Relaxed surfaces of HfZr3C2 (P-3m1)

Miller indices refer to the conventional cell with roughly a = 6.6 Å, c = 5.4 Å. A slab's termination, or an adsorbate's site, needn't be the most stable one. Unless it was free, the lattice is the bulk crystal's, which may come from another functional.

A (0001) slab (8 C, 4 Hf and 12 Zr atoms), relaxed in r2SCAN:
24
Lattice="6.6214 0 0 -3.3107 5.7343 0 0 0 22.9805" pbc="T T F"
Zr 1.643 0.949 7.55
Zr 4.978 0.949 7.55
Zr 3.311 3.837 7.55
Hf 0 3.823 7.614
C 0 0 8.776
C 3.311 0 8.759
C -1.655 2.867 8.759
C 1.655 2.867 8.759
Hf 3.311 1.911 10.033
Zr 0 1.906 10.099
Zr -1.66 4.781 10.099
Zr 1.66 4.781 10.099
Zr 1.651 0.953 12.882
Zr 4.97 0.953 12.882
Hf 0 3.823 12.948
Zr 3.311 3.828 12.882
C 0 0 14.204
C 3.311 0 14.222
C -1.656 2.867 14.222
C 1.656 2.867 14.222
Zr 0 1.898 15.431
Hf 3.311 1.911 15.367
Zr -1.667 4.786 15.431
Zr 1.667 4.786 15.431

A (10-12) slab (20 C, 10 Hf and 30 Zr atoms, net moment 1.3 μB), relaxed in r2SCAN with the first 23 atoms held:
60
Lattice="6.6214 0 0 0 12.6846 0 0 0 27.5233" pbc="T T F"
Zr 3.311 6.321 11.447
C 0 2.316 11.924
C 3.311 2.316 11.924
Hf 0 11.019 12.446
Zr 3.311 10.995 12.4
Zr 1.654 3.726 12.673
Zr 4.968 3.726 12.673
C 1.655 12.408 13.149
C 4.966 12.408 13.149
Zr 1.657 8.405 13.624
Zr 4.964 8.405 13.624
Zr 0 1.136 13.897
Hf 3.311 1.112 13.851
C 0 9.816 14.374
C 3.311 9.816 14.374
Zr 0 5.811 14.85
Hf 3.311 5.834 14.896
Zr 1.657 11.226 15.123
Zr 4.964 11.226 15.123
C 1.655 7.223 15.599
C 4.966 7.223 15.599
Zr 1.654 3.221 16.074
Zr 4.968 3.221 16.074
Zr 3.311 8.769 7.641
Hf 0 8.812 7.712
C 1.664 10.182 8.283
C 4.958 10.182 8.283
Zr 1.664 6.166 8.763
Zr 4.958 6.166 8.763
Hf 3.311 11.431 9.101
Zr 0 11.509 9.104
C 0 7.52 9.485
C 3.311 7.531 9.485
Zr 0 3.477 9.968
Hf 3.311 3.511 10.021
Zr 1.659 8.958 10.321
Zr 4.963 8.958 10.321
C 1.654 4.888 10.653
C 4.967 4.888 10.653
Zr 1.638 0.88 11.19
Zr 4.984 0.88 11.19
Hf 0 6.293 11.41
Hf 0 8.645 16.285
Zr 3.311 8.671 16.327
C 0 4.65 16.864
C 3.311 4.652 16.872
Zr 3.311 0.568 17.21
Hf 0 0.595 17.261
Zr 1.646 6.052 17.559
Zr 4.975 6.052 17.559
C 1.656 2.008 18.048
C 4.965 2.008 18.048
Zr 1.648 10.741 18.429
Zr 4.974 10.741 18.429
Hf 3.311 3.35 18.704
Zr 0 3.385 18.756
C 3.311 12.041 19.24
C 0 12.062 19.23
Zr 1.666 0.754 19.885
Zr 4.955 0.754 19.885
